Relaxed surfaces of Ca2SnO4 (Pbam)

Miller indices refer to the conventional cell with roughly a = 5.8 Å, b = 9.7 Å, c = 3.3 Å. A slab's termination, or an adsorbate's site, needn't be the most stable one. Unless it was free, the lattice is the bulk crystal's, which may come from another functional.

A (201) slab (20 Ca, 40 O and 10 Sn atoms), relaxed in r2SCAN:
70
Lattice="8.6979 0 0 0 9.7167 0 0 0 25.1972" pbc="T T F"
Ca 2.341 1.963 7.612
Ca 6.689 2.895 7.612
O 4.607 1.958 7.696
O 0.258 2.9 7.696
O 7.038 0.495 8.285
O 2.689 4.363 8.285
O 7.359 5.161 8.388
O 3.01 9.414 8.388
Sn 5.061 0.148 8.52
Sn 0.712 4.711 8.52
O 1.106 6.663 8.777
O 5.455 7.912 8.777
Ca 3.454 6.717 8.851
Ca 7.803 7.858 8.851
Ca 8.43 1.638 9.716
Ca 4.081 3.22 9.716
O 2.068 1.907 9.882
O 6.417 2.951 9.882
Sn 2.542 0.003 10.435
Sn 6.89 4.855 10.435
O 4.639 0.487 10.504
O 0.29 4.372 10.504
O 4.817 5.355 10.517
O 0.468 9.22 10.517
O 7.408 6.758 10.933
O 3.06 7.817 10.933
Ca 1.052 6.652 11.161
Ca 5.401 7.923 11.161
Ca 5.965 1.792 11.887
Ca 1.616 3.067 11.887
O 8.302 1.869 12.04
O 3.953 2.989 12.04
O 2.189 0.472 12.49
O 6.538 4.387 12.49
Sn 0.113 0 12.599
Sn 4.462 4.858 12.599
O 2.386 5.33 12.707
O 6.735 9.245 12.707
O 4.971 6.728 13.157
O 0.622 7.848 13.157
Ca 7.308 6.65 13.31
Ca 2.959 7.925 13.31
Ca 3.523 1.794 14.036
Ca 7.872 3.065 14.036
O 5.865 1.899 14.265
O 1.516 2.959 14.265
O 8.456 0.497 14.68
O 4.107 4.362 14.68
O 8.634 5.345 14.693
O 4.285 9.23 14.693
Sn 2.034 4.862 14.762
Sn 6.383 9.713 14.762
O 2.507 6.766 15.315
O 6.856 7.81 15.315
Ca 4.843 6.497 15.481
Ca 0.494 8.078 15.481
Ca 1.121 1.858 16.347
Ca 5.47 3 16.347
O 3.47 1.805 16.42
O 7.819 3.053 16.42
Sn 8.212 5.006 16.677
Sn 3.863 9.569 16.677
O 5.914 0.303 16.809
O 1.565 4.556 16.809
O 6.235 5.354 16.912
O 1.886 9.221 16.912
O 8.666 6.816 17.502
O 4.317 7.759 17.502
Ca 2.235 6.822 17.585
Ca 6.584 7.754 17.585

A (241) slab (28 Ca, 56 O and 14 Sn atoms), relaxed in r2SCAN:
98
Lattice="8.6979 0 0 1.1133 12.9934 0 0 0 26.3075" pbc="T T F"
O 8.08 4.826 7.529
O 9.566 12.017 7.707
Ca 1.543 4.843 7.867
O 5.408 6.197 8.219
O 4.904 10.549 8.255
Ca 2.793 11.043 8.252
O 1.403 2.613 8.364
Ca 3.619 2.27 8.532
Sn 7.48 6.406 8.542
Sn 7.977 12.684 8.54
O 4.948 0.236 8.596
O 0.779 6.898 8.739
Ca 4.798 8.383 8.912
Ca 7.82 3.266 9.108
O 5.497 3.268 9.207
O 6.993 8.225 9.219
O 2.965 4.724 9.687
O 2.564 9.243 9.698
Ca 8.907 9.217 9.667
O 7.582 11.153 9.767
O 7.485 1.009 9.888
Sn 5.024 5.105 9.939
Sn 5.497 11.526 9.89
Ca 1.092 1.104 10.063
O 7.096 5.361 10.288
O 3.416 11.983 10.269
Ca 2.193 6.99 10.537
O 3.154 1.905 10.747
O 4.53 6.911 10.794
Ca 5.471 1.878 11.014
O 5.123 9.868 11.142
O 0.499 3.221 11.268
Sn 2.575 3.698 11.531
O 8.832 7.744 11.5
Ca 6.498 7.97 11.494
Sn 3.056 10.183 11.483
O 6.058 12.615 11.531
Ca 8.447 12.387 11.716
O 4.626 4.124 11.844
O 1.018 10.45 11.894
Ca 8.411 5.498 12.124
O 0.617 0.475 12.342
O 2.045 5.477 12.348
Ca 2.958 0.401 12.526
O 2.751 8.449 12.698
O 6.733 1.83 12.926
Ca 4.08 6.481 13.022
O 6.432 6.312 13.148
Sn 8.811 2.255 13.154
Sn 9.368 8.752 13.154
O 3.606 11.191 13.159
Ca 5.957 11.023 13.285
O 2.191 2.681 13.382
O 7.286 9.055 13.61
Ca 5.966 4.11 13.781
O 8.307 4.036 13.966
O 7.992 12.026 13.959
Ca 1.626 12.006 14.184
O 9.019 7.054 14.414
O 4.298 0.386 14.463
Ca 1.591 5.117 14.591
Sn 6.349 0.812 14.776
O 3.98 4.889 14.777
Sn 6.981 7.321 14.824
Ca 3.54 9.534 14.814
O 1.206 9.76 14.808
O 8.425 1.29 15.039
O 4.915 7.636 15.166
Ca 3.453 2.633 15.294
O 5.508 10.593 15.513
O 5.77 2.605 15.561
Ca 7.845 10.514 15.771
O 6.622 5.52 16.039
O 2.941 12.143 16.019
Ca 7.832 3.406 16.245
O 1.439 3.502 16.42
Sn 4.541 5.978 16.418
Sn 5.014 12.399 16.369
O 2.455 6.351 16.541
Ca 1.13 8.287 16.641
O 7.473 8.261 16.61
O 7.073 12.779 16.62
O 3.427 1.243 17.101
O 3.044 9.278 17.089
Ca 1.104 1.244 17.2
Ca 5.239 9.121 17.396
O 9.259 10.606 17.569
O 3.976 4.274 17.711
Ca 5.305 2.241 17.776
Sn 2.061 4.82 17.767
Sn 2.557 11.098 17.765
O 7.521 1.897 17.944
Ca 7.244 6.461 18.056
O 5.133 6.955 18.053
O 4.63 11.307 18.088
Ca 8.494 12.661 18.44
O 0.472 5.487 18.6
O 1.957 12.677 18.778

A (131) slab (20 Ca, 40 O and 10 Sn atoms), relaxed in r2SCAN:
70
Lattice="6.607 0 0 -1.7634 12.9213 0 0 0 26.1858" pbc="T T F"
O 5.961 1.229 7.575
Ca 2.12 5.174 7.69
Ca 4.763 3.143 7.78
O -0.115 4.667 7.882
O 2.561 3.068 8.219
O 1.21 6.979 8.692
Sn 6.315 0.01 8.996
O 4.015 5.466 9.032
Sn -0.622 6.25 9.051
O 2.449 9.821 9.47
Ca 0.652 3.271 9.623
O 5.233 7.948 9.736
Ca 3.048 1.508 9.845
Ca 0.286 9.502 9.798
O -1.411 11.227 9.829
O 2.818 12.744 9.947
Ca 2.945 7.697 10.004
O 4.968 2.807 10.051
O 0.806 1.067 10.294
O -0.412 5.229 10.821
Sn 3.172 10.915 10.924
Sn 4.214 4.471 10.965
O 2.307 3.592 11.205
O 0.986 7.987 11.551
Ca 5.496 1.415 11.857
O 3.553 6.153 11.855
O 1.296 10.827 11.941
Ca -0.358 12.428 11.96
Ca 5.346 7.659 12.108
O 3.234 0.966 12.184
O 3.634 9.243 12.159
Ca 1.301 5.79 12.282
O 3.993 12.048 12.419
O 4.515 3.481 12.843
Sn 2.571 2.628 13.093
Sn 1.689 9.089 13.093
O 0.627 1.775 13.342
O -0.615 6.13 13.767
Ca 2.077 12.388 13.904
O 1.907 4.291 14.002
O -0.256 8.935 14.027
Ca 4.639 10.519 14.078
Ca 3.736 5.75 14.226
O 2.082 7.351 14.244
Ca -0.354 3.842 14.329
O -0.175 12.025 14.331
O 2.392 10.191 14.634
O 2.834 1.665 14.981
Sn 0.927 0.786 15.221
Sn 0.206 7.263 15.262
O 5.553 0.028 15.365
O 4.336 4.189 15.891
O 0.174 2.449 16.135
O 0.56 5.434 16.239
Ca 0.433 10.481 16.182
Ca 2.093 3.749 16.341
O 4.789 6.951 16.357
Ca 3.092 8.676 16.387
O 4.752 10.23 16.45
Ca 4.489 1.985 16.563
O 0.929 8.357 16.716
Sn 4 11.928 17.135
Sn 5.433 5.247 17.19
O -0.637 12.712 17.153
O 2.168 11.199 17.494
O 2.58 2.189 17.967
O 5.257 0.589 18.304
Ca 0.378 2.114 18.406
Ca 3.021 0.083 18.496
O 5.787 4.028 18.611

A (311) slab (28 Ca, 56 O and 14 Sn atoms), relaxed in r2SCAN:
98
Lattice="10.251 0 0 -3.1218 10.9199 0 0 0 26.7686" pbc="T T F"
O 2.268 0.86 7.565
Ca -1.167 9.604 7.657
O -0.728 7.451 8.176
O 6.75 8.333 8.194
O 4.102 3.182 8.42
Ca 4.513 7.102 8.492
Ca 0.609 5.649 8.591
Sn 3.91 1.13 8.668
Sn 7.788 6.615 8.815
O 1.033 9.991 8.783
O 8.645 4.806 8.943
O 6.004 5.676 8.923
Ca 0.708 1.407 9.146
O 1.17 3.62 9.24
Ca 6.405 3.451 9.304
O 5.774 1.254 9.437
O 8.8 0.155 9.743
O 2.899 5.944 9.733
O -1.819 10.102 9.796
Ca 3.188 10.067 9.954
Sn 3.021 3.797 10.06
Sn 6.62 9.26 10.135
Ca -0.045 8.562 10.235
O 4.801 8.316 10.332
O 3.008 1.657 10.467
O 7.573 7.402 10.693
Ca -0.489 3.98 10.816
O 0.225 6.291 10.768
O 4.798 3.912 11.096
Ca 5.55 6.088 11.219
O 0.197 1.828 11.438
O 7.682 2.82 11.357
O 1.965 8.544 11.524
Sn 8.654 0.938 11.707
Ca 5.208 1.679 11.677
Sn 2.022 6.412 11.703
Ca 1.845 0.215 11.858
O 6.868 0.02 12.029
O 2.103 4.317 11.953
O 6.502 9.962 12.147
O -0.807 8.926 12.433
Ca -1.368 6.655 12.476
O 3.806 6.51 12.669
Ca 4.397 8.784 12.677
O 6.749 5.454 13.05
O -0.804 4.45 13.064
O 4.006 0.235 13.207
Ca 4.15 4.244 13.34
Ca 0.898 2.88 13.429
Sn 7.649 3.562 13.384
Sn 0.963 9.022 13.384
O 1.042 6.889 13.562
O 8.55 1.67 13.719
O 5.852 2.674 13.705
O 1.242 0.614 14.099
Ca -2.47 9.26 14.092
Ca 6.416 0.469 14.292
O 2.733 9.118 14.336
O 5.675 8.082 14.622
O -1.82 7.104 14.74
O 2.945 2.807 14.816
Ca 3.203 6.909 14.911
Sn 3.026 0.712 15.066
Ca -0.16 5.445 15.092
Sn 6.645 6.186 15.062
O -0.039 9.5 15.245
O 4.851 5.296 15.33
O 7.617 4.304 15.412
Ca 9.749 1.036 15.549
O 0.25 3.212 15.673
O 4.823 0.833 16.001
Ca 5.537 3.144 15.952
O 4.604 10.642 16.075
O 2.04 5.467 16.301
O 7.376 9.728 16.436
Ca 1.972 9.482 16.534
Sn 5.557 8.784 16.633
Sn 2.027 3.327 16.709
Ca -1.262 7.977 16.814
O 2.149 1.18 17.036
O 6.499 6.969 17.025
O 3.745 7.942 16.972
O -0.726 5.87 17.331
O 3.878 3.504 17.529
Ca 8.894 3.673 17.465
Ca 4.34 5.717 17.622
O 9.295 1.448 17.846
O 6.654 2.318 17.826
Sn 7.511 0.509 17.953
O 0.894 8.053 17.985
Sn 1.138 5.995 18.101
Ca 4.439 1.475 18.178
Ca 0.535 0.022 18.277
O 0.946 3.942 18.349
O 5.427 9.71 18.575
O 2.654 10.593 18.592
Ca 3.093 8.439 19.112
O 2.78 6.264 19.203

A (241) slab (28 Ca, 56 O and 14 Sn atoms), relaxed in r2SCAN:
98
Lattice="8.6979 0 0 1.1133 12.9934 0 0 0 27.7855" pbc="T T F"
O 1.114 2.44 7.568
Ca 3.248 2.543 7.616
O 4.217 0.202 7.755
O 5.452 3.369 8.202
Ca 7.921 3.228 8.352
O 2.982 4.683 8.922
Ca 0.976 0.92 9.105
Sn 5.081 11.84 9.057
O 7.471 1.11 9.232
Sn 5.06 4.977 9.302
O 7.003 5.485 9.412
O 3.099 11.794 9.42
Ca 2.25 6.825 9.695
Ca 5.463 1.759 9.865
O 3.062 1.855 9.914
O 4.51 6.839 9.867
O 5.007 9.962 9.903
Ca 6.54 7.778 10.277
O 0.466 3.291 10.49
O 8.873 7.627 10.496
O 6.07 12.536 10.648
Sn 2.53 3.645 10.696
Sn 3.027 10.266 10.742
Ca 8.485 12.541 10.783
O 4.607 4.009 11.069
O 1.026 10.486 11.07
Ca 8.372 5.461 11.23
O 2.07 5.477 11.503
O 0.673 0.46 11.551
O 2.756 8.433 11.588
Ca 2.966 0.531 11.785
O 6.698 1.805 12.055
Sn 9.294 8.711 12.145
O 6.384 6.304 12.226
Ca 4.084 6.52 12.199
Sn 8.77 2.248 12.278
Ca 6.03 10.996 12.394
O 3.703 11.195 12.352
O 2.169 2.703 12.591
O 7.237 8.998 12.555
Ca 5.942 4.067 12.902
O 8.255 4.029 13.124
O 7.988 12.022 13.061
Ca 1.608 11.954 13.29
O 9.006 7.02 13.478
O 4.292 0.416 13.641
Ca 1.574 5.038 13.704
O 1.213 9.68 13.835
Sn 6.358 0.823 13.893
Sn 6.915 7.32 13.893
O 3.918 4.961 13.951
O 8.424 1.231 14.144
Ca 3.558 9.602 14.081
O 4.824 7.62 14.307
Ca 3.524 2.686 14.496
O 5.842 2.619 14.724
O 5.575 10.611 14.662
Ca 7.887 10.574 14.883
O 6.593 5.642 15.231
O 2.963 11.938 15.195
O 1.429 3.446 15.434
Ca 7.8 3.644 15.391
Sn 5.06 12.393 15.508
Sn 4.536 5.93 15.64
Ca 1.048 8.121 15.586
O 7.446 8.337 15.559
O 7.131 12.835 15.73
Ca 1.053 1.116 16.001
O 3.346 1.187 16.234
O 2.376 6.208 16.198
O 3.062 9.163 16.282
Ca 5.457 9.179 16.555
O 4.106 4.154 16.715
O 9.222 10.632 16.717
Ca 5.345 2.099 17.003
Sn 2.105 4.374 17.044
O 7.759 2.104 17.138
Sn 2.602 10.995 17.089
O 4.957 7.013 17.289
O 4.666 11.349 17.296
Ca 7.29 6.862 17.508
O 8.823 4.678 17.883
O 9.32 7.802 17.918
O 2.07 12.785 17.871
Ca 8.367 12.881 17.92
Ca 2.881 7.816 18.091
O 2.033 2.847 18.365
O 6.827 9.155 18.374
Sn 8.769 9.663 18.484
O 5.246 0.537 18.553
Ca 3.042 0.727 18.68
Sn 8.749 2.8 18.728
O 2.15 9.957 18.864
Ca 5.909 11.412 19.433
O 8.378 11.271 19.584
O 8.499 1.445 20.031
Ca 1.884 12.098 20.169
O 4.017 12.201 20.218

A (110) slab (12 Ca, 24 O and 6 Sn atoms), relaxed in r2SCAN:
42
Lattice="3.266 0 0 0 11.2872 0 0 0 28.7514" pbc="T T F"
O 1.633 1.426 7.832
Ca 0 8.17 7.781
O 0 5.774 8.075
Ca 0 2.812 8.266
O 0 10.209 8.653
O 1.633 7.847 9.166
Sn 1.633 0.123 9.328
Sn 1.633 5.793 9.447
O 1.633 3.809 9.706
O 0 1.232 10.276
Ca 0 8.657 10.746
O 0 6.101 10.805
O 1.633 10.268 11.058
Ca 0 3.349 11.35
Ca 0 11.257 12.414
O 1.633 4.324 12.745
O 0 8.483 13.027
Ca 0 5.977 13.175
O 0 2.052 13.496
O 1.633 10.776 14.077
Sn 1.633 3.123 14.376
Sn 1.633 8.767 14.376
O 1.633 6.758 14.675
O 0 4.195 15.255
Ca 0 0.27 15.577
O 0 9.051 15.724
O 1.633 1.922 16.007
Ca 0 6.278 16.337
Ca 0 2.898 17.401
O 1.633 7.266 17.694
O 0 0.146 17.947
Ca 0 8.877 18.005
O 0 5.015 18.475
O 1.633 2.438 19.046
Sn 1.633 0.454 19.305
Sn 1.633 6.124 19.423
O 1.633 9.687 19.586
O 0 7.325 20.099
Ca 0 3.435 20.486
O 0 0.473 20.677
O 1.633 4.821 20.919
Ca 0 9.364 20.971
